Relaxed structures from a DFT study of Te on Si's site at the Frank partial of interstitial type in Si (Fd-3m)

They can include metastable forms and reference structures, such as a clean host or a free molecule. Learned potentials proposed many of the starting structures, and made any amorphous part.

The defect in the dipole's cell (Si623Te, charge -2), relaxed in r2SCAN:
624
Lattice="20.0514 -20.3168 -0.0005 20.2121 20.3168 -0.0013 0 0 15.3992" pbc="T T T"
Si 25.35 -12.4 0.021
Si 18.624 -9.765 0.018
Si 14.108 -9.13 0.001
Si 20.874 -9.029 0.039
Si 14.132 -6.744 0.04
Si 27.904 3.225 0.005
Si 25.558 6.795 0.022
Si 18.809 9.02 0.036
Si 21.059 9.768 0.011
Si 14.343 12.395 0.026
Si 25.367 -10.058 0.06
Si 27.654 -9.533 0.105
Si 27.653 -7.153 0.122
Si 20.895 -6.683 0.078
Si 29.923 -6.589 0.144
Si 23.171 -6.018 0.101
Si 16.363 -5.885 0.066
Si 23.194 -3.652 0.138
Si 16.381 -3.508 0.117
Si 11.806 -2.8 0.118
Si 18.655 -2.736 0.126
Si 21.034 2.749 0.118
Si 23.307 3.53 0.1
Si 16.454 3.607 0.136
Si 23.332 5.911 0.053
Si 16.5 5.982 0.097
Si 9.776 6.558 0.133
Si 18.78 6.669 0.072
Si 12.043 7.136 0.12
Si 12.041 9.515 0.106
Si 14.326 10.052 0.06
Si 29.938 -4.199 0.199
Si 25.473 -2.991 0.161
Si 25.233 -0.63 0.222
Si 18.702 -0.365 0.187
Si 20.971 0.377 0.182
Si 14.168 2.898 0.167
Si 9.756 4.163 0.177
Si 14.177 0.48 0.28
Si 11.919 -0.29 0.424
Te 27.663 0.273 0.554
Si 8.303 -1.338 1.472
Si 31.348 1.346 1.527
Si 6.016 -1.137 1.597
Si 33.644 1.149 1.624
Si 35.853 -1.948 1.74
Si 33.746 -1.116 1.663
Si 5.952 1.124 1.655
Si 3.841 1.953 1.74
Si 37.802 1.981 1.74
Si 22.09 18.348 1.733
Si 19.738 -19.147 1.754
Si 17.543 -15.992 1.838
Si 6.404 -4.771 1.838
Si 8.52 -3.633 1.84
Si 31.154 3.662 1.829
Si 33.277 4.793 1.835
Si 22.14 16.006 1.833
Si 19.943 19.158 1.753
Si 24.111 -16.064 1.87
Si 19.74 -15.205 1.856
Si 26.437 -13.257 1.946
Si 13.053 -13.191 1.865
Si 19.736 -12.873 1.898
Si 15.239 -12.221 1.889
Si 21.974 -12.151 1.92
Si 15.251 -9.86 1.925
Si 10.8 -9.551 1.888
Si 17.482 -9.016 1.947
Si 10.868 -7.182 1.886
Si 33.33 -4.742 1.913
Si 35.626 -4.248 1.875
Si 6.357 4.736 1.899
Si 28.833 7.23 1.876
Si 22.209 9.029 1.939
Si 28.895 9.598 1.887
Si 24.437 9.888 1.916
Si 17.715 12.153 1.92
Si 24.45 12.246 1.881
Si 19.951 12.881 1.895
Si 26.636 13.219 1.862
Si 19.944 15.214 1.854
Si 28.739 -10.449 2.034
Si 21.996 -9.817 1.962
Si 24.276 -9.199 1.989
Si 24.297 -6.839 2.025
Si 17.505 -6.654 1.988
Si 12.976 -6.008 1.97
Si 19.767 -5.889 2.008
Si 12.975 -3.579 2.034
Si 19.8 -3.525 2.049
Si 15.229 -2.724 2.049
Si 24.482 2.735 2.012
Si 19.885 3.53 2.041
Si 26.724 3.651 2.005
Si 19.923 5.893 2
Si 26.718 6.063 1.952
Si 13.11 6.205 2.049
Si 22.185 6.665 1.977
Si 15.391 6.826 2.02
Si 8.691 7.491 2.043
Si 15.416 9.189 1.987
Si 17.692 9.817 1.958
Si 10.957 10.427 2.037
Si 13.257 13.249 1.953
Si 31.009 -7.519 2.054
Si 26.582 -6.227 2.052
Si 26.606 -3.828 2.095
Si 22.085 -2.804 2.069
Si 22.093 -0.425 2.121
Si 17.568 0.426 2.121
Si 17.598 2.801 2.063
Si 10.792 3.156 2.136
Si 13.072 3.8 2.083
Si 28.91 -3.29 2.206
Si 15.306 -0.332 2.177
Si 24.349 0.334 2.174
Si 10.88 0.721 2.425
Si 28.958 -0.99 2.749
Si 8.828 -0.067 3.335
Si 30.935 0.05 3.415
Si 5.04 -1.93 3.545
Si 32.597 -1.607 3.605
Si 2.885 -1.16 3.647
Si 7.152 1.595 3.574
Si 34.64 1.944 3.562
Si 20.752 -18.345 3.684
Si 36.842 -1.143 3.671
Si 2.84 1.153 3.665
Si 36.795 1.172 3.654
Si 18.929 18.355 3.683
Si 20.819 -16.002 3.776
Si 23.038 -15.267 3.798
Si 16.444 -15.223 3.767
Si 23.068 -12.954 3.842
Si 16.408 -12.899 3.809
Si 18.624 -12.099 3.827
Si 11.944 -10.216 3.814
Si 9.717 -6.531 3.8
Si 5.197 -4.22 3.753
Si 9.745 -4.147 3.788
Si 32.245 -3.887 3.837
Si 7.442 3.879 3.82
Si 29.941 4.176 3.78
Si 34.485 4.238 3.751
Si 29.977 6.564 3.793
Si 32.098 7.739 3.793
Si 25.593 9.183 3.846
Si 27.748 10.252 3.812
Si 21.065 12.11 3.823
Si 27.807 12.612 3.792
Si 23.28 12.918 3.803
Si 16.621 12.956 3.843
Si 23.238 15.241 3.764
Si 16.648 15.27 3.802
Si 18.865 16.011 3.775
Si 25.35 -12.402 3.873
Si 25.368 -10.061 3.912
Si 18.631 -9.758 3.868
Si 14.096 -9.145 3.852
Si 20.883 -9.016 3.889
Si 14.127 -6.754 3.892
Si 20.911 -6.666 3.929
Si 16.359 -5.89 3.917
Si 27.895 2.812 3.924
Si 23.325 3.515 3.941
Si 23.34 5.901 3.899
Si 16.5 5.982 3.947
Si 18.78 6.669 3.922
Si 25.565 6.794 3.877
Si 18.808 9.02 3.885
Si 21.058 9.768 3.861
Si 14.325 10.05 3.912
Si 14.342 12.393 3.878
Si 27.655 -9.534 3.957
Si 27.658 -7.155 3.976
Si 29.938 -6.62 4.015
Si 23.192 -5.986 3.951
Si 23.233 -3.61 3.99
Si 16.379 -3.511 3.967
Si 25.518 -2.906 4.022
Si 11.805 -2.799 3.969
Si 18.653 -2.738 3.977
Si 18.701 -0.367 4.04
Si 20.97 0.374 4.04
Si 21.043 2.745 3.964
Si 14.168 2.898 4.016
Si 16.454 3.607 3.986
Si 9.756 4.162 4.027
Si 9.776 6.557 3.983
Si 12.042 7.136 3.972
Si 12.041 9.515 3.96
Si 29.943 -4.241 4.088
Si 25.511 -0.491 4.109
Si 14.178 0.481 4.129
Si 11.92 -0.289 4.274
Si 27.775 0.268 4.315
Si 8.303 -1.338 5.322
Si 6.016 -1.136 5.447
Si 31.408 1.352 5.377
Si 33.765 -1.117 5.541
Si 5.951 1.125 5.504
Si 33.691 1.147 5.479
Si 19.737 -19.146 5.605
Si 35.867 -1.952 5.608
Si 3.84 1.953 5.59
Si 37.801 1.982 5.591
Si 22.089 18.351 5.581
Si 19.941 19.159 5.604
Si 24.111 -16.064 5.72
Si 17.542 -15.991 5.687
Si 19.74 -15.204 5.705
Si 13.054 -13.196 5.715
Si 19.739 -12.872 5.748
Si 15.239 -12.221 5.737
Si 10.796 -9.558 5.736
Si 10.869 -7.188 5.733
Si 6.403 -4.769 5.688
Si 35.629 -4.252 5.727
Si 8.519 -3.632 5.689
Si 31.167 3.655 5.682
Si 6.357 4.735 5.749
Si 33.283 4.792 5.686
Si 28.822 7.212 5.726
Si 28.895 9.584 5.733
Si 24.449 12.247 5.732
Si 19.949 12.882 5.744
Si 26.635 13.221 5.712
Si 19.943 15.214 5.704
Si 22.138 16.009 5.681
Si 26.438 -13.258 5.797
Si 21.976 -12.148 5.77
Si 15.252 -9.862 5.773
Si 22 -9.813 5.811
Si 24.279 -9.191 5.838
Si 17.483 -9.015 5.796
Si 17.508 -6.652 5.837
Si 12.973 -6.009 5.819
Si 33.332 -4.741 5.76
Si 26.72 3.589 5.849
Si 19.924 5.892 5.848
Si 26.72 6.026 5.795
Si 22.188 6.66 5.821
Si 22.21 9.025 5.786
Si 15.415 9.188 5.837
Si 17.691 9.818 5.808
Si 24.436 9.889 5.766
Si 17.714 12.153 5.77
Si 13.257 13.249 5.806
Si 28.74 -10.45 5.885
Si 31.012 -7.531 5.921
Si 24.304 -6.828 5.873
Si 26.587 -6.212 5.898
Si 19.771 -5.885 5.856
Si 26.621 -3.807 5.938
Si 12.975 -3.579 5.883
Si 19.806 -3.522 5.897
Si 22.092 -2.796 5.916
Si 15.228 -2.724 5.899
Si 24.468 2.733 5.879
Si 17.601 2.801 5.911
Si 19.89 3.529 5.887
Si 13.071 3.8 5.933
Si 13.11 6.204 5.899
Si 15.39 6.825 5.87
Si 8.691 7.49 5.894
Si 10.96 10.418 5.899
Si 28.897 -3.165 6.01
Si 22.121 -0.42 5.964
Si 15.305 -0.333 6.027
Si 24.387 0.341 6.007
Si 17.567 0.426 5.971
Si 10.792 3.156 5.986
Si 28.816 -0.734 6.309
Si 10.879 0.721 6.274
Si 8.827 -0.066 7.183
Si 30.86 0.068 7.222
Si 5.039 -1.928 7.394
Si 32.538 -1.592 7.444
Si 7.151 1.594 7.424
Si 34.652 1.946 7.424
Si 20.752 -18.344 7.535
Si 2.883 -1.16 7.498
Si 36.855 -1.142 7.531
Si 2.839 1.153 7.516
Si 36.805 1.173 7.512
Si 18.938 18.353 7.539
Si 20.821 -16.001 7.625
Si 23.039 -15.265 7.647
Si 16.447 -15.221 7.618
Si 9.717 -6.532 7.646
Si 5.196 -4.217 7.602
Si 9.746 -4.148 7.636
Si 29.942 4.169 7.63
Si 34.488 4.239 7.604
Si 29.972 6.558 7.642
Si 32.093 7.734 7.641
Si 27.808 12.608 7.638
Si 23.275 12.927 7.647
Si 23.236 15.247 7.611
Si 18.866 16.01 7.627
Si 23.07 -12.952 7.692
Si 16.408 -12.898 7.658
Si 25.352 -12.398 7.722
Si 18.625 -12.097 7.676
Si 11.942 -10.22 7.661
Si 18.633 -9.756 7.717
Si 14.095 -9.147 7.7
Si 20.885 -9.013 7.738
Si 14.127 -6.756 7.739
Si 32.243 -3.879 7.68
Si 7.442 3.878 7.67
Si 25.565 6.776 7.717
Si 18.807 9.021 7.734
Si 25.596 9.171 7.687
Si 21.057 9.767 7.707
Si 27.747 10.246 7.655
Si 21.064 12.11 7.67
Si 14.343 12.394 7.729
Si 16.623 12.954 7.695
Si 16.649 15.269 7.654
Si 25.369 -10.055 7.76
Si 27.656 -9.528 7.805
Si 27.654 -7.146 7.821
Si 20.914 -6.662 7.777
Si 29.921 -6.571 7.848
Si 23.195 -5.978 7.799
Si 16.36 -5.89 7.764
Si 23.237 -3.602 7.838
Si 16.38 -3.512 7.815
Si 11.804 -2.799 7.817
Si 18.655 -2.737 7.825
Si 21.038 2.745 7.816
Si 27.88 2.818 7.796
Si 23.313 3.522 7.799
Si 16.455 3.607 7.834
Si 23.334 5.901 7.751
Si 16.499 5.981 7.796
Si 9.777 6.556 7.833
Si 18.778 6.67 7.769
Si 12.044 7.131 7.826
Si 12.044 9.507 7.815
Si 14.326 10.051 7.763
Si 29.93 -4.172 7.9
Si 25.523 -2.894 7.866
Si 18.708 -0.366 7.885
Si 20.981 0.373 7.88
Si 14.168 2.897 7.865
Si 9.756 4.162 7.877
Si 25.513 -0.472 7.968
Si 14.174 0.48 7.977
Si 11.918 -0.29 8.122
Si 27.768 0.303 8.143
Si 8.304 -1.337 9.17
Si 31.371 1.348 9.21
Si 6.017 -1.137 9.296
Si 33.66 1.148 9.32
Si 35.842 -1.946 9.45
Si 33.731 -1.114 9.375
Si 5.95 1.124 9.355
Si 3.84 1.953 9.441
Si 37.807 1.983 9.446
Si 22.093 18.349 9.435
Si 19.741 -19.146 9.459
Si 17.547 -15.99 9.536
Si 6.403 -4.767 9.534
Si 8.519 -3.631 9.536
Si 31.165 3.653 9.534
Si 33.282 4.793 9.537
Si 22.14 16.007 9.534
Si 19.947 19.159 9.458
Si 24.111 -16.064 9.569
Si 19.744 -15.202 9.554
Si 26.438 -13.257 9.645
Si 13.053 -13.195 9.562
Si 19.74 -12.87 9.596
Si 15.238 -12.221 9.585
Si 21.978 -12.147 9.619
Si 15.252 -9.861 9.622
Si 10.796 -9.556 9.583
Si 17.483 -9.014 9.644
Si 10.868 -7.185 9.58
Si 33.328 -4.736 9.608
Si 35.625 -4.248 9.575
Si 6.357 4.735 9.598
Si 28.821 7.219 9.573
Si 22.206 9.03 9.634
Si 28.894 9.59 9.578
Si 24.43 9.901 9.598
Si 17.716 12.152 9.621
Si 24.446 12.255 9.57
Si 19.951 12.88 9.594
Si 26.634 13.223 9.555
Si 19.945 15.213 9.555
Si 28.739 -10.448 9.732
Si 22.001 -9.812 9.66
Si 24.279 -9.189 9.686
Si 24.303 -6.826 9.721
Si 17.508 -6.652 9.685
Si 26.584 -6.209 9.747
Si 12.974 -6.009 9.666
Si 19.77 -5.885 9.705
Si 12.974 -3.581 9.731
Si 19.805 -3.521 9.745
Si 15.227 -2.725 9.746
Si 24.463 2.74 9.733
Si 19.884 3.53 9.736
Si 26.711 3.612 9.706
Si 19.92 5.894 9.695
Si 26.711 6.045 9.65
Si 22.181 6.666 9.67
Si 15.391 6.825 9.72
Si 8.692 7.491 9.742
Si 15.417 9.188 9.687
Si 17.693 9.816 9.658
Si 10.956 10.433 9.739
Si 13.254 13.254 9.653
Si 31.003 -7.506 9.752
Si 26.618 -3.801 9.782
Si 22.091 -2.794 9.763
Si 22.112 -0.418 9.814
Si 17.563 0.426 9.813
Si 17.597 2.801 9.761
Si 10.792 3.154 9.836
Si 13.072 3.797 9.783
Si 13.111 6.2 9.751
Si 28.893 -3.15 9.859
Si 15.303 -0.333 9.873
Si 24.375 0.345 9.859
Si 10.879 0.72 10.124
Si 28.8 -0.707 10.161
Si 8.828 -0.067 11.034
Si 30.85 0.077 11.084
Si 5.043 -1.931 11.245
Si 32.529 -1.587 11.294
Si 2.889 -1.161 11.349
Si 7.153 1.594 11.274
Si 34.634 1.946 11.267
Si 20.754 -18.344 11.387
Si 36.84 -1.142 11.372
Si 2.841 1.153 11.367
Si 36.79 1.174 11.357
Si 18.927 18.354 11.384
Si 20.82 -16.001 11.476
Si 23.039 -15.266 11.497
Si 16.45 -15.221 11.465
Si 23.069 -12.953 11.541
Si 16.41 -12.897 11.505
Si 18.626 -12.097 11.524
Si 11.943 -10.213 11.509
Si 14.097 -9.145 11.549
Si 9.717 -6.528 11.494
Si 5.198 -4.22 11.452
Si 9.744 -4.145 11.484
Si 32.243 -3.875 11.533
Si 7.442 3.879 11.52
Si 29.945 4.186 11.478
Si 34.493 4.241 11.45
Si 29.974 6.573 11.49
Si 25.54 6.831 11.544
Si 32.098 7.742 11.488
Si 25.583 9.208 11.522
Si 27.746 10.26 11.498
Si 21.066 12.11 11.522
Si 27.806 12.618 11.484
Si 23.281 12.918 11.499
Si 16.621 12.956 11.543
Si 23.239 15.24 11.462
Si 16.647 15.271 11.502
Si 18.864 16.01 11.475
Si 25.351 -12.4 11.57
Si 25.367 -10.058 11.608
Si 18.633 -9.756 11.566
Si 20.884 -9.015 11.587
Si 14.127 -6.754 11.588
Si 20.911 -6.664 11.626
Si 23.191 -5.982 11.648
Si 16.359 -5.89 11.613
Si 27.875 2.854 11.649
Si 23.306 3.53 11.647
Si 23.328 5.913 11.598
Si 16.5 5.981 11.647
Si 18.779 6.669 11.62
Si 18.809 9.02 11.585
Si 21.059 9.768 11.559
Si 14.325 10.052 11.61
Si 14.341 12.396 11.576
Si 27.654 -9.531 11.653
Si 27.651 -7.151 11.668
Si 29.917 -6.573 11.692
Si 29.93 -4.175 11.739
Si 23.231 -3.606 11.686
Si 16.378 -3.512 11.664
Si 25.515 -2.898 11.712
Si 11.805 -2.799 11.666
Si 18.651 -2.738 11.672
Si 18.693 -0.367 11.729
Si 20.957 0.377 11.72
Si 21.031 2.749 11.665
Si 14.169 2.896 11.716
Si 16.454 3.606 11.684
Si 9.756 4.162 11.726
Si 9.777 6.557 11.682
Si 12.043 7.136 11.671
Si 12.042 9.515 11.657
Si 25.495 -0.478 11.811
Si 14.178 0.48 11.827
Si 11.92 -0.289 11.973
Si 27.737 0.33 11.99
Si 8.304 -1.338 13.022
Si 6.017 -1.138 13.148
Si 31.364 1.368 13.071
Si 33.729 -1.114 13.223
Si 5.953 1.124 13.205
Si 33.654 1.149 13.171
Si 19.734 -19.146 13.306
Si 35.84 -1.945 13.298
Si 3.843 1.953 13.291
Si 37.796 1.982 13.293
Si 22.092 18.348 13.281
Si 19.945 19.158 13.301
Si 24.111 -16.063 13.419
Si 17.542 -15.991 13.387
Si 19.74 -15.204 13.405
Si 13.062 -13.182 13.409
Si 19.736 -12.873 13.447
Si 15.245 -12.216 13.433
Si 10.798 -9.549 13.432
Si 10.866 -7.18 13.429
Si 6.404 -4.77 13.387
Si 35.625 -4.247 13.424
Si 8.52 -3.633 13.388
Si 31.18 3.682 13.378
Si 6.357 4.736 13.448
Si 33.294 4.806 13.381
Si 28.822 7.24 13.418
Si 28.89 9.605 13.424
Si 24.45 12.248 13.429
Si 19.951 12.881 13.444
Si 26.637 13.22 13.409
Si 19.944 15.213 13.404
Si 22.14 16.005 13.382
Si 26.437 -13.256 13.495
Si 21.974 -12.151 13.469
Si 15.254 -9.857 13.471
Si 21.996 -9.816 13.51
Si 24.275 -9.197 13.535
Si 17.484 -9.014 13.494
Si 17.506 -6.652 13.535
Si 12.975 -6.007 13.517
Si 33.33 -4.738 13.457
Si 26.673 3.723 13.497
Si 19.921 5.894 13.548
Si 26.684 6.113 13.464
Si 22.183 6.668 13.524
Si 22.209 9.031 13.486
Si 15.416 9.188 13.536
Si 17.693 9.817 13.508
Si 24.437 9.891 13.461
Si 17.715 12.153 13.469
Si 13.255 13.253 13.501
Si 28.739 -10.448 13.582
Si 31.004 -7.51 13.599
Si 24.295 -6.836 13.57
Si 26.579 -6.226 13.596
Si 19.767 -5.888 13.554
Si 26.607 -3.824 13.623
Si 12.974 -3.578 13.581
Si 19.799 -3.524 13.594
Si 22.084 -2.801 13.612
Si 15.228 -2.724 13.598
Si 17.598 2.801 13.612
Si 24.46 2.755 13.581
Si 19.883 3.531 13.588
Si 13.072 3.8 13.632
Si 13.111 6.204 13.598
Si 15.391 6.826 13.569
Si 8.691 7.491 13.592
Si 10.956 10.432 13.585
Si 28.89 -3.195 13.711
Si 22.079 -0.421 13.651
Si 15.306 -0.333 13.725
Si 24.325 0.349 13.671
Si 17.567 0.426 13.668
Si 10.792 3.155 13.686
Si 28.882 -0.753 13.91
Si 10.88 0.72 13.974
Si 8.829 -0.067 14.884
Si 30.864 0.074 14.934
Si 5.04 -1.931 15.094
Si 32.532 -1.597 15.143
Si 7.154 1.594 15.124
Si 34.627 1.944 15.119
Si 20.753 -18.344 15.233
Si 2.885 -1.161 15.197
Si 36.849 -1.141 15.216
Si 2.84 1.152 15.214
Si 36.786 1.174 15.208
Si 18.934 18.354 15.23
Si 20.819 -16.001 15.325
Si 23.038 -15.266 15.347
Si 16.444 -15.225 15.318
Si 9.719 -6.532 15.348
Si 5.197 -4.22 15.303
Si 9.745 -4.147 15.337
Si 34.484 4.238 15.303
Si 29.999 4.309 15.312
Si 30.016 6.657 15.334
Si 32.128 7.786 15.337
Si 27.808 12.612 15.34
Si 23.238 15.24 15.313
Si 18.865 16.01 15.325
Si 23.068 -12.953 15.391
Si 16.404 -12.901 15.358
Si 18.62 -12.104 15.376
Si 11.957 -10.183 15.36
Si 32.247 -3.886 15.384
Si 7.442 3.879 15.37
Si 25.592 9.183 15.39
Si 27.749 10.25 15.358
Si 21.066 12.11 15.372
Si 23.28 12.919 15.352
Si 16.622 12.956 15.392
Si 16.647 15.271 15.351
